Relaxed surfaces of Tl2WZrTa2O11 (P-1)

Miller indices refer to the conventional cell with roughly a = 6.3 Å, b = 6.5 Å, c = 12.9 Å, alpha = 104.0°, beta = 103.8°, gamma = 58.8°. A slab's termination, or an adsorbate's site, needn't be the most stable one. Unless it was free, the lattice is the bulk crystal's, which may come from another functional.

A (110) slab (44 O, 8 Ta, 8 Tl, 4 W and 4 Zr atoms), relaxed in r2SCAN with the first 26 atoms held:
68
Lattice="6.2964 0 0 0.1334 12.9086 0 0 0 25.8111" pbc="T T F"
O 5.604 0.672 10.986
Ta 0.484 9.144 11.021
O 0.614 7.154 11.062
O 1.535 2.301 11.179
O 4.765 8.745 11.176
O 2.391 9.239 11.498
O 4.082 2.873 11.672
O 2.125 5.044 11.883
O 4.183 11.542 11.93
Tl 4.718 5.971 12.093
Tl 1.636 12.438 12.1
O 0.048 3.21 12.934
Zr 2.419 3.218 12.887
Zr 4.011 9.69 12.924
O 6.382 9.698 12.877
Tl 4.794 0.47 13.711
Tl 1.712 6.937 13.718
O 2.246 1.367 13.882
O 4.305 7.865 13.928
O 2.348 10.036 14.14
O 4.039 3.67 14.313
O 1.664 4.164 14.635
O 4.895 10.608 14.632
O 5.816 5.755 14.749
Ta 5.945 3.765 14.79
O 0.826 12.236 14.825
O 3.404 1.885 7.486
Zr 5.347 1.543 7.807
Tl 4.727 5.975 7.788
Tl 1.402 11.169 7.998
O 4.371 8.36 8.197
O 0.948 1.995 8.445
O 5.405 12.642 8.426
O 0.829 6.1 8.539
O 1.48 9.007 9.233
Ta 2.639 2.308 9.267
O 4.778 2.581 9.335
O 2.529 4.169 9.362
O 3.688 10.746 9.459
Ta 3.377 8.724 9.654
O 3.147 0.435 9.961
O 3.065 6.791 10.001
W 1.5 5.704 10.12
W 4.689 12.126 10.228
O 6.256 10.91 10.31
O 6.298 4.453 10.418
Ta 5.849 2.709 11.052
Ta 0.58 10.2 14.759
O 0.131 8.456 15.393
O 0.173 1.998 15.502
W 1.741 0.782 15.583
W 4.929 7.204 15.691
O 3.365 6.117 15.81
O 3.283 12.473 15.85
Ta 3.053 4.185 16.157
O 2.742 2.163 16.352
O 3.901 8.739 16.449
O 1.652 10.327 16.476
Ta 3.791 10.601 16.544
O 4.95 3.901 16.578
O 5.601 6.808 17.272
O 1.025 0.267 17.385
O 5.481 10.914 17.366
O 2.059 4.548 17.614
Tl 5.028 1.74 17.813
Tl 1.702 6.934 18.023
Zr 1.083 11.366 18.004
O 3.025 11.024 18.325
